Relaxed structures from a DFT study of B at the coincidence interface of Rh(111) with Ti-terminated TiN(111)

They can include metastable forms and reference structures, such as a clean host or a free molecule. Learned potentials proposed many of the starting structures, and made any amorphous part.

A periodic cell (BN39Rh96Ti52), relaxed in r2SCAN with the first 42 atoms held:
188
Lattice="10.7495 0 0 -5.3747 9.3093 0 5.3747 -3.1031 22.6404" pbc="T T T"
N -0.007 6.211 18.443
N 8.236 -2.382 18.465
N 11.131 -1.672 18.489
N 14.062 -0.972 18.465
N 6.213 -0.243 18.474
N 9.096 0.505 18.489
N 11.999 1.18 18.489
N 4.157 1.887 18.52
N 7.029 2.67 18.52
N 9.928 3.368 18.465
N 2.043 4.051 18.474
N 4.915 4.766 18.52
N 7.847 5.515 18.474
Ti 10.742 0.004 19.644
Ti 12.8 -2.107 19.669
Ti 4.987 -1.451 19.657
Ti 7.885 -0.723 19.669
Ti 2.906 0.68 19.663
Ti 5.868 1.402 19.665
Ti 8.7 2.19 19.663
Ti 11.541 2.843 19.669
Ti 3.639 3.527 19.665
Ti 6.594 4.395 19.665
Ti 9.505 5.058 19.657
Ti 1.61 5.716 19.657
Ti 4.495 6.453 19.663
Rh 3.951 -0.752 21.787
Rh 6.628 -0.761 21.791
Rh 9.431 -0.79 21.755
Rh 12.085 -0.733 21.755
Rh 8.003 1.464 21.804
Rh 10.709 1.537 21.755
Rh 2.626 1.647 21.804
Rh 9.418 3.81 21.787
Rh 1.387 3.95 21.791
Rh 8.087 6.134 21.791
Rh -0.007 6.211 21.763
Rh 5.473 6.212 21.804
Rh 2.733 6.264 21.787
Rh 5.28 1.582 21.918
Rh 6.732 3.795 21.918
Rh 4.089 3.946 21.918
Rh -0.019 1.539 1.414
Rh 8.073 1.53 1.398
Rh 2.673 1.557 1.403
Rh 5.401 1.552 1.398
Rh -1.381 3.872 1.434
Rh 1.307 3.857 1.432
Rh 4.027 3.863 1.399
Rh 6.715 3.895 1.395
Rh 2.717 6.173 1.439
Rh 5.394 6.221 1.401
Rh -2.682 6.251 1.429
Rh 1.391 8.51 1.432
Rh 4.059 8.517 1.414
Rh -4.023 8.561 1.414
Rh -1.321 8.573 1.438
Rh 0.006 6.206 1.474
Rh 1.35 0.781 3.595
Rh 4.053 0.79 3.596
Rh 6.739 0.771 3.596
Rh 9.411 0.763 3.599
Rh -0.008 3.097 3.603
Rh 2.698 3.103 3.597
Rh 5.39 3.104 3.589
Rh 8.059 3.095 3.599
Rh -1.341 5.429 3.611
Rh 1.361 5.419 3.617
Rh 4.054 5.419 3.604
Rh 6.728 5.429 3.595
Rh 2.716 7.742 3.611
Rh -2.671 7.769 3.601
Rh 0.024 7.762 3.615
Rh 5.393 7.753 3.598
Rh 2.709 -0.003 5.756
Rh 5.413 0.013 5.778
Rh 8.093 -0.004 5.793
Rh 10.762 0.001 5.786
Rh 1.343 2.31 5.771
Rh 4.067 2.318 5.773
Rh 6.742 2.33 5.79
Rh 9.412 2.323 5.783
Rh 0.009 4.643 5.772
Rh 2.706 4.635 5.787
Rh 5.387 4.65 5.789
Rh 8.065 4.65 5.777
Rh -1.33 6.981 5.772
Rh 1.378 6.977 5.782
Rh 4.055 6.972 5.797
Rh 6.736 6.976 5.776
Rh 4.157 -0.809 7.929
Rh 12.043 -0.824 7.94
Rh 2.717 1.643 7.915
Rh 0.038 6.187 7.923
Rh 8.072 6.189 7.95
Rh 6.787 -0.77 7.976
Rh 9.425 -0.797 8.011
Rh 5.437 1.565 7.985
Rh 8.075 1.56 8.002
Rh 10.725 1.555 7.993
Rh 1.336 3.844 7.954
Rh 4.066 3.857 7.989
Rh 6.721 3.881 7.989
Rh 9.39 3.882 7.957
Rh 2.719 6.159 7.97
Rh 5.391 6.171 8.008
B 2.709 0.032 9.106
Rh 1.348 5.351 10.124
Rh -1.286 5.468 10.103
Rh -0.063 3.092 10.24
Rh 0.168 7.689 10.17
Rh 9.436 0.724 10.302
Rh 6.827 0.754 10.279
Rh 2.68 3.067 10.265
Rh 5.41 3.089 10.299
Rh 8.069 3.168 10.264
Rh 4.048 5.361 10.27
Rh 6.768 5.492 10.276
Rh -2.544 7.713 10.33
Rh 2.793 7.655 10.265
Rh 5.435 7.748 10.331
Rh 1.288 0.831 10.38
Rh 4.204 0.766 10.356
Ti 4.85 -1.376 12.403
Ti 7.812 -0.671 12.4
Ti 10.726 -0.002 12.44
Ti 2.849 0.741 12.434
Ti 5.762 1.463 12.444
Ti 8.676 2.116 12.389
Ti 0.857 2.873 12.41
Ti 3.749 3.605 12.404
Ti 6.595 4.266 12.404
Ti 9.486 4.941 12.39
Ti 1.693 5.802 12.395
Ti 4.547 6.48 12.406
Ti 7.367 7.154 12.459
N 0.424 4.561 13.534
N 9.468 -1.17 13.585
N 12.377 -0.482 13.6
N 4.52 0.26 13.613
N 7.422 0.981 13.607
N 10.345 1.687 13.578
N 2.493 2.4 13.602
N 5.36 3.112 13.626
N 8.252 3.807 13.587
N 3.298 5.271 13.582
N 6.163 5.948 13.608
N -1.686 6.657 13.552
N 1.191 7.436 13.552
Ti -0.022 6.213 14.747
Ti 11.133 -1.668 14.811
Ti 3.285 -0.956 14.792
Ti 6.181 -0.226 14.786
Ti 9.077 0.5 14.799
Ti 11.985 1.194 14.803
Ti 4.127 1.915 14.803
Ti 7.019 2.644 14.794
Ti 9.919 3.35 14.773
Ti 2.059 4.071 14.773
Ti 4.935 4.779 14.793
Ti 7.833 5.484 14.786
Ti 2.872 6.942 14.783
N 12.796 -2.152 16.035
N 4.948 -1.43 16.023
N 7.839 -0.7 16.032
N 10.735 0.008 16.039
N 2.887 0.715 16.046
N 8.678 2.166 16.039
N 11.573 2.874 16.029
N 9.499 5.019 16.017
N 1.637 5.739 16.016
N 4.52 6.451 16.041
N 5.781 1.443 16.053
N 3.707 3.585 16.051
N 6.597 4.303 16.051
Ti 6.599 -1.899 17.276
Ti 9.487 -1.181 17.272
Ti 12.393 -0.485 17.274
Ti 4.545 0.238 17.293
Ti 7.443 0.971 17.289
Ti 10.338 1.684 17.271
Ti 2.474 2.381 17.289
Ti 5.367 3.11 17.319
Ti 8.264 3.834 17.288
Ti 0.413 4.543 17.274
Ti 3.287 5.253 17.289
Ti 6.178 5.976 17.289
Ti 9.084 6.68 17.277

A periodic cell (BN39Rh96Ti52), relaxed in r2SCAN with the first 42 atoms held:
188
Lattice="10.7495 0 0 -5.3747 9.3093 0 5.3747 -3.1031 22.6404" pbc="T T T"
N -0.007 6.211 18.443
N 8.236 -2.382 18.465
N 11.131 -1.672 18.489
N 14.062 -0.972 18.465
N 6.213 -0.243 18.474
N 9.096 0.505 18.489
N 11.999 1.18 18.489
N 4.157 1.887 18.52
N 7.029 2.67 18.52
N 9.928 3.368 18.465
N 2.043 4.051 18.474
N 4.915 4.766 18.52
N 7.847 5.515 18.474
Ti 10.742 0.004 19.644
Ti 12.8 -2.107 19.669
Ti 4.987 -1.451 19.657
Ti 7.885 -0.723 19.669
Ti 2.906 0.68 19.663
Ti 5.868 1.402 19.665
Ti 8.7 2.19 19.663
Ti 11.541 2.843 19.669
Ti 3.639 3.527 19.665
Ti 6.594 4.395 19.665
Ti 9.505 5.058 19.657
Ti 1.61 5.716 19.657
Ti 4.495 6.453 19.663
Rh 3.951 -0.752 21.787
Rh 6.628 -0.761 21.791
Rh 9.431 -0.79 21.755
Rh 12.085 -0.733 21.755
Rh 8.003 1.464 21.804
Rh 10.709 1.537 21.755
Rh 2.626 1.647 21.804
Rh 9.418 3.81 21.787
Rh 1.387 3.95 21.791
Rh 8.087 6.134 21.791
Rh -0.007 6.211 21.763
Rh 5.473 6.212 21.804
Rh 2.733 6.264 21.787
Rh 5.28 1.582 21.918
Rh 6.732 3.795 21.918
Rh 4.089 3.946 21.918
Rh -0.031 1.547 1.414
Rh 8.061 1.539 1.402
Rh 2.662 1.564 1.403
Rh 5.387 1.559 1.4
Rh -1.393 3.882 1.438
Rh 1.296 3.863 1.432
Rh 4.015 3.87 1.4
Rh 6.701 3.904 1.399
Rh 2.706 6.18 1.438
Rh 5.382 6.23 1.398
Rh -2.695 6.261 1.43
Rh 1.378 8.519 1.431
Rh 4.048 8.525 1.411
Rh -4.035 8.57 1.41
Rh -1.335 8.581 1.438
Rh -0.007 6.214 1.474
Rh 1.335 0.791 3.598
Rh 4.029 0.801 3.605
Rh 6.712 0.784 3.6
Rh 9.392 0.776 3.599
Rh -0.025 3.103 3.602
Rh 2.679 3.11 3.599
Rh 5.366 3.111 3.596
Rh 8.036 3.107 3.601
Rh -1.367 5.446 3.61
Rh 1.341 5.431 3.61
Rh 4.036 5.429 3.599
Rh 6.703 5.446 3.593
Rh -2.693 7.79 3.605
Rh 0.001 7.778 3.613
Rh 2.697 7.759 3.604
Rh 5.377 7.769 3.601
Rh 2.682 0.016 5.791
Rh 5.383 0.02 5.786
Rh 8.069 0.014 5.784
Rh 10.744 0.007 5.793
Rh 1.324 2.318 5.781
Rh 4.025 2.331 5.793
Rh 6.711 2.345 5.792
Rh 9.398 2.329 5.778
Rh -0.02 4.66 5.755
Rh 2.68 4.656 5.776
Rh 5.356 4.665 5.787
Rh 8.027 4.692 5.767
Rh -1.364 7.005 5.773
Rh 1.359 6.989 5.767
Rh 4.032 6.993 5.785
Rh 6.697 7.007 5.787
Rh 1.398 3.823 7.919
Rh 9.249 3.844 7.901
Rh -0.007 6.319 7.889
Rh 6.762 -0.752 7.959
Rh 9.41 -0.78 8.003
Rh 4.051 -0.731 7.973
Rh 12.094 -0.745 8.005
Rh 10.721 1.536 7.99
Rh 2.699 1.551 8.003
Rh 5.387 1.575 7.983
Rh 8.039 1.558 8.001
Rh 4.029 3.869 7.988
Rh 6.664 3.91 7.989
Rh 2.714 6.196 7.952
Rh 5.358 6.208 7.996
Rh 8.009 6.262 7.957
B -0.088 4.646 9.036
Rh 0.086 7.799 10.136
Rh 1.38 5.432 10.209
Rh 4.005 5.387 10.249
Rh -2.653 7.892 10.247
Rh 9.393 0.744 10.293
Rh 1.301 0.819 10.302
Rh 4.104 0.789 10.267
Rh 6.785 0.777 10.266
Rh 10.611 3.046 10.331
Rh 2.649 3.056 10.281
Rh 5.365 3.119 10.298
Rh 7.994 3.183 10.273
Rh 6.691 5.516 10.256
Rh -1.42 5.608 10.279
Rh 2.742 7.686 10.251
Rh 5.406 7.793 10.31
Ti 4.866 -1.418 12.393
Ti 7.827 -0.67 12.396
Ti 10.744 0.004 12.415
Ti 2.857 0.725 12.393
Ti 5.749 1.458 12.403
Ti 8.686 2.116 12.394
Ti 0.88 2.863 12.44
Ti 3.752 3.605 12.407
Ti 6.607 4.264 12.405
Ti 4.567 6.474 12.393
Ti 7.411 7.123 12.4
Ti 9.51 4.923 12.464
Ti 1.701 5.781 12.469
N 9.485 -1.171 13.57
N 12.39 -0.499 13.571
N 4.525 0.242 13.581
N 7.422 0.978 13.594
N 10.355 1.677 13.583
N 2.51 2.384 13.608
N 5.369 3.105 13.616
N 8.256 3.795 13.605
N 0.445 4.545 13.576
N 3.32 5.266 13.596
N 6.181 5.95 13.595
N -1.676 6.648 13.568
N 1.202 7.435 13.554
Ti 11.144 -1.674 14.792
Ti 3.289 -0.964 14.78
Ti 6.186 -0.23 14.773
Ti 9.091 0.494 14.794
Ti 11.997 1.183 14.8
Ti 4.135 1.903 14.788
Ti 7.023 2.635 14.79
Ti 9.93 3.336 14.794
Ti 2.077 4.06 14.793
Ti 4.946 4.774 14.789
Ti 7.836 5.482 14.789
Ti -0.012 6.212 14.772
Ti 2.889 6.944 14.786
N 12.8 -2.153 16.03
N 4.951 -1.428 16.022
N 7.843 -0.7 16.028
N 10.742 0.002 16.032
N 2.894 0.708 16.038
N 5.784 1.437 16.049
N 8.679 2.157 16.041
N 11.583 2.863 16.035
N 9.502 5.014 16.027
N 1.648 5.737 16.025
N 4.531 6.45 16.038
N 3.72 3.578 16.051
N 6.602 4.298 16.051
Ti 6.603 -1.898 17.278
Ti 9.492 -1.181 17.269
Ti 12.395 -0.487 17.27
Ti 4.548 0.235 17.289
Ti 7.444 0.968 17.287
Ti 10.34 1.68 17.271
Ti 2.478 2.376 17.288
Ti 5.369 3.107 17.317
Ti 8.264 3.832 17.291
Ti 0.415 4.541 17.282
Ti 3.291 5.254 17.291
Ti 6.18 5.976 17.287
Ti 9.085 6.679 17.278

A periodic cell (BN39Rh95Ti52), relaxed in r2SCAN with the first 42 atoms held:
187
Lattice="10.7495 0 0 -5.3747 9.3093 0 5.3747 -3.1031 22.6404" pbc="T T T"
N -0.007 6.211 18.443
N 8.236 -2.382 18.465
N 11.131 -1.672 18.489
N 14.062 -0.972 18.465
N 6.213 -0.243 18.474
N 9.096 0.505 18.489
N 11.999 1.18 18.489
N 4.157 1.887 18.52
N 7.029 2.67 18.52
N 9.928 3.368 18.465
N 2.043 4.051 18.474
N 4.915 4.766 18.52
N 7.847 5.515 18.474
Ti 10.742 0.004 19.644
Ti 12.8 -2.107 19.669
Ti 4.987 -1.451 19.657
Ti 7.885 -0.723 19.669
Ti 2.906 0.68 19.663
Ti 5.868 1.402 19.665
Ti 8.7 2.19 19.663
Ti 11.541 2.843 19.669
Ti 3.639 3.527 19.665
Ti 6.594 4.395 19.665
Ti 9.505 5.058 19.657
Ti 1.61 5.716 19.657
Ti 4.495 6.453 19.663
Rh 3.951 -0.752 21.787
Rh 6.628 -0.761 21.791
Rh 9.431 -0.79 21.755
Rh 12.085 -0.733 21.755
Rh 8.003 1.464 21.804
Rh 10.709 1.537 21.755
Rh 2.626 1.647 21.804
Rh 9.418 3.81 21.787
Rh 1.387 3.95 21.791
Rh 8.087 6.134 21.791
Rh -0.007 6.211 21.763
Rh 5.473 6.212 21.804
Rh 2.733 6.264 21.787
Rh 5.28 1.582 21.918
Rh 6.732 3.795 21.918
Rh 4.089 3.946 21.918
Rh -0.005 1.565 1.429
Rh 2.687 1.58 1.412
Rh 5.41 1.574 1.407
Rh 8.085 1.554 1.412
Rh 1.319 3.88 1.444
Rh 4.036 3.886 1.409
Rh 6.726 3.917 1.409
Rh 2.727 6.198 1.448
Rh 5.405 6.245 1.415
Rh -2.669 6.271 1.444
Rh 1.399 8.534 1.439
Rh 4.072 8.544 1.427
Rh -4.008 8.585 1.435
Rh -1.309 8.594 1.447
Rh -1.369 3.894 1.452
Rh 0.015 6.228 1.485
Rh 1.378 0.83 3.628
Rh 4.067 0.826 3.617
Rh 6.75 0.809 3.615
Rh 9.434 0.809 3.619
Rh 0.014 3.136 3.631
Rh 2.716 3.139 3.618
Rh 5.404 3.138 3.611
Rh 8.076 3.133 3.622
Rh -1.324 5.465 3.636
Rh 1.375 5.454 3.635
Rh 4.073 5.455 3.615
Rh 6.749 5.466 3.619
Rh -2.651 7.81 3.629
Rh 0.037 7.799 3.629
Rh 2.731 7.784 3.617
Rh 5.423 7.8 3.614
Rh 2.736 0.046 5.819
Rh 5.431 0.046 5.811
Rh 8.124 0.052 5.804
Rh 10.804 0.056 5.815
Rh 1.384 2.376 5.83
Rh 4.07 2.363 5.812
Rh 6.76 2.378 5.81
Rh 9.45 2.382 5.817
Rh 0.043 4.702 5.821
Rh 2.726 4.689 5.807
Rh 5.402 4.698 5.815
Rh 8.091 4.711 5.813
Rh -1.304 7.038 5.8
Rh 1.399 7.03 5.789
Rh 4.094 7.044 5.772
Rh 6.754 7.035 5.815
Rh 4.133 -0.717 8.005
Rh 6.811 -0.702 7.974
Rh 9.488 -0.72 7.996
Rh 12.162 -0.714 8.02
Rh 2.75 1.593 8.015
Rh 5.442 1.605 8.009
Rh 8.109 1.626 8.011
Rh 10.789 1.628 8.027
Rh 4.079 3.889 8.01
Rh 6.744 3.94 8.003
Rh 9.421 3.956 8
Rh 0.081 6.237 8.002
Rh 2.774 6.227 7.956
Rh 5.413 6.24 8.013
Rh 8.103 6.284 7.989
Rh 1.382 3.944 8.083
B 1.574 6.02 9.619
Rh -1.278 5.564 10.187
Rh 0.242 7.712 10.191
Rh 2.845 7.758 10.227
Rh 1.363 0.828 10.301
Rh 4.156 0.811 10.284
Rh 6.848 0.822 10.276
Rh 9.478 0.826 10.3
Rh 2.655 3.085 10.277
Rh -0.026 3.212 10.276
Rh 5.405 3.158 10.308
Rh 8.084 3.246 10.278
Rh 3.892 5.388 10.25
Rh 6.748 5.545 10.284
Rh 5.47 7.819 10.293
Rh -2.567 7.882 10.272
Ti 1.651 5.744 12.193
Ti 4.848 -1.431 12.403
Ti 7.784 -0.687 12.398
Ti 10.724 -0.014 12.414
Ti 2.842 0.711 12.395
Ti 5.731 1.446 12.406
Ti 8.654 2.098 12.391
Ti 0.846 2.825 12.412
Ti 3.731 3.6 12.401
Ti 6.59 4.256 12.409
Ti 9.471 4.899 12.409
Ti 4.537 6.468 12.363
Ti 7.395 7.123 12.398
N 0.416 4.527 13.509
N 3.268 5.264 13.531
N 9.058 6.629 13.549
N 1.19 7.384 13.507
N 9.457 -1.188 13.554
N 12.374 -0.506 13.57
N 4.51 0.232 13.586
N 7.402 0.963 13.597
N 10.327 1.661 13.575
N 2.487 2.377 13.592
N 5.349 3.097 13.616
N 8.236 3.783 13.602
N 6.157 5.943 13.585
Ti 2.047 4.064 14.747
Ti -0.014 6.186 14.724
Ti 2.852 6.913 14.734
Ti 11.124 -1.687 14.785
Ti 3.279 -0.973 14.78
Ti 6.172 -0.244 14.768
Ti 9.071 0.478 14.788
Ti 11.98 1.176 14.795
Ti 4.119 1.899 14.787
Ti 7.005 2.623 14.788
Ti 9.908 3.323 14.778
Ti 4.928 4.77 14.778
Ti 7.824 5.475 14.78
N 12.79 -2.16 16.025
N 4.944 -1.445 16.01
N 7.833 -0.719 16.017
N 10.731 -0.005 16.029
N 2.883 0.703 16.035
N 5.773 1.426 16.044
N 8.672 2.151 16.036
N 11.572 2.863 16.02
N 3.7 3.578 16.037
N 6.586 4.296 16.042
N 9.497 5.009 16.012
N 1.635 5.727 15.994
N 4.511 6.443 16.022
Ti 6.598 -1.904 17.265
Ti 9.485 -1.188 17.263
Ti 12.39 -0.491 17.266
Ti 4.544 0.232 17.286
Ti 7.441 0.965 17.284
Ti 10.336 1.677 17.267
Ti 2.471 2.377 17.281
Ti 5.363 3.106 17.314
Ti 8.26 3.831 17.285
Ti 0.411 4.538 17.267
Ti 3.285 5.251 17.276
Ti 6.175 5.973 17.284
Ti 9.084 6.675 17.272

A slab (BN39Rh96Ti52, net moment 13.5 μB), relaxed in r2SCAN with the first 42 atoms held:
188
Lattice="10.7495 0 0 -5.3747 9.3093 0 0 0 33.36" pbc="T T F"
N -0.822 3.368 12.535
N 2.042 4.051 12.544
N -2.903 5.515 12.544
N -0.008 6.21 12.513
N 2.861 6.926 12.535
N -2.062 8.337 12.535
N 0.837 9.066 12.544
N 9.095 0.505 12.559
N 1.25 1.18 12.559
N 4.157 1.887 12.59
N 7.029 2.67 12.59
N 4.915 4.766 12.59
N 5.756 7.637 12.559
Ti 10.742 0.004 13.714
Ti 2.906 0.68 13.732
Ti 5.868 1.401 13.734
Ti 8.7 2.19 13.732
Ti 0.792 2.842 13.739
Ti 3.639 3.526 13.734
Ti 6.594 4.394 13.734
Ti -1.244 5.057 13.727
Ti 1.609 5.716 13.727
Ti 4.495 6.453 13.732
Ti -3.324 7.202 13.739
Ti -0.388 7.858 13.727
Ti 2.509 8.586 13.739
Rh -0.04 1.537 15.825
Rh -0.008 6.21 15.833
Rh 4.056 8.519 15.825
Rh -4.039 8.576 15.825
Rh 8.003 1.464 15.874
Rh 2.625 1.646 15.874
Rh -1.332 3.81 15.857
Rh 1.386 3.95 15.861
Rh -2.662 6.133 15.861
Rh 5.472 6.212 15.874
Rh 2.733 6.264 15.857
Rh 1.253 8.548 15.861
Rh -1.425 8.557 15.857
Rh 5.28 1.582 15.988
Rh 6.731 3.795 15.988
Rh 4.089 3.945 15.988
Ti 10.741 0.005 6.501
Ti 2.886 0.721 6.504
Ti 5.779 1.438 6.508
Ti 8.673 2.153 6.504
Ti 0.819 2.868 6.503
Ti 3.713 3.585 6.508
Ti 6.606 4.3 6.508
Ti -1.249 5.016 6.503
Ti 1.647 5.734 6.503
Ti 4.54 6.449 6.504
Ti -3.317 7.165 6.503
Ti -0.423 7.883 6.504
Ti 2.472 8.599 6.503
N 4.54 0.244 7.634
N 7.434 0.962 7.633
N -0.42 1.676 7.63
N 2.475 2.39 7.633
N 5.367 3.107 7.637
N 8.26 3.824 7.634
N 0.407 4.538 7.63
N 3.3 5.255 7.634
N 6.191 5.971 7.633
N -1.664 6.688 7.63
N 1.233 7.406 7.63
N 4.125 8.121 7.63
N -3.729 8.835 7.63
Ti 9.088 0.484 8.842
Ti 1.235 1.196 8.842
Ti -0.837 3.348 8.843
Ti 2.059 4.058 8.843
Ti -2.905 5.497 8.843
Ti -0.008 6.211 8.838
Ti 2.886 6.924 8.843
Ti 5.778 7.642 8.842
Ti -2.073 8.36 8.843
Ti 0.823 9.077 8.843
Ti 4.13 1.913 8.851
Ti 7.02 2.633 8.851
Ti 4.951 4.776 8.851
N 10.742 0.004 10.096
N 2.889 0.716 10.098
N 5.783 1.44 10.106
N 8.677 2.158 10.098
N 0.825 2.866 10.093
N 3.715 3.581 10.106
N 6.603 4.301 10.106
N -1.249 5.017 10.089
N 1.646 5.733 10.089
N 4.534 6.449 10.098
N -3.321 7.162 10.093
N -0.421 7.882 10.089
N 2.472 8.604 10.093
Ti -0.411 1.68 11.343
Ti 4.117 8.126 11.343
Ti -3.729 8.825 11.343
Ti 4.551 0.237 11.36
Ti 7.446 0.971 11.36
Ti 2.477 2.375 11.36
Ti 5.367 3.107 11.387
Ti 8.26 3.836 11.36
Ti 0.413 4.539 11.351
Ti 3.289 5.249 11.361
Ti 6.177 5.977 11.359
Ti -1.665 6.681 11.352
Ti 1.229 7.411 11.352
Rh 1.33 0.796 18.115
Rh 6.671 0.759 18.149
Rh 9.39 0.765 18.113
Rh 0.01 3.123 18.119
Rh 2.683 3.153 18.149
Rh -1.328 5.418 18.137
Rh 6.751 5.411 18.149
Rh 1.339 5.462 18.137
Rh -2.688 7.74 18.12
Rh -0.033 7.752 18.137
Rh 2.659 7.769 18.117
Rh 5.386 7.762 18.113
Rh 3.984 0.776 18.156
Rh 5.367 3.107 18.192
Rh 8.081 3.076 18.155
Rh 4.04 5.472 18.156
Rh 5.349 0.002 20.333
Rh 8.052 0.007 20.315
Rh 10.745 0.004 20.306
Rh -1.338 2.323 20.317
Rh 1.34 2.334 20.32
Rh 4.016 2.335 20.346
Rh 6.714 2.323 20.341
Rh 8.067 4.644 20.334
Rh 0.003 4.656 20.325
Rh 2.688 4.676 20.332
Rh 5.377 4.664 20.342
Rh -1.357 6.978 20.325
Rh 1.333 6.995 20.319
Rh 4.028 7.001 20.317
Rh 6.713 6.981 20.315
Rh -2.709 9.308 20.322
Rh 0.007 1.554 22.519
Rh 2.68 1.553 22.535
Rh 5.368 1.554 22.538
Rh 8.053 1.554 22.521
Rh -1.343 3.881 22.524
Rh 1.34 3.884 22.523
Rh 4.026 3.884 22.538
Rh 6.718 3.883 22.532
Rh -2.691 6.209 22.524
Rh -0.004 6.21 22.52
Rh 2.688 6.206 22.517
Rh 5.366 6.207 22.522
Rh -4.033 8.545 22.52
Rh -1.352 8.535 22.524
Rh 1.334 8.546 22.515
Rh 4.029 8.541 22.505
Rh 1.341 0.781 24.736
Rh 4.023 0.781 24.709
Rh 6.709 0.782 24.729
Rh 9.401 0.846 24.673
Rh -0.001 3.11 24.716
Rh 2.682 3.106 24.708
Rh 5.367 3.107 24.709
Rh 8.056 3.108 24.715
Rh -1.348 5.434 24.703
Rh 1.338 5.433 24.713
Rh 4.026 5.432 24.731
Rh 6.714 5.433 24.715
Rh 2.623 7.731 24.669
Rh 5.425 7.73 24.674
Rh -2.692 7.761 24.715
Rh -0.01 7.763 24.713
B 4.023 8.538 25.972
Rh 5.351 0 26.869
Rh 4.029 2.33 26.865
Rh -1.344 2.36 26.888
Rh 1.351 2.354 26.873
Rh 6.709 2.354 26.87
Rh 2.671 4.642 26.869
Rh 5.389 4.641 26.871
Rh -2.684 4.661 26.87
Rh -0.003 4.662 26.869
Rh -4.009 6.971 26.888
Rh -1.345 6.981 26.869
Rh 1.32 6.975 26.884
Rh -2.665 9.306 26.872
Rh 0.106 0.066 27.076
Rh 7.952 0.07 27.079
Rh 4.032 6.862 27.078
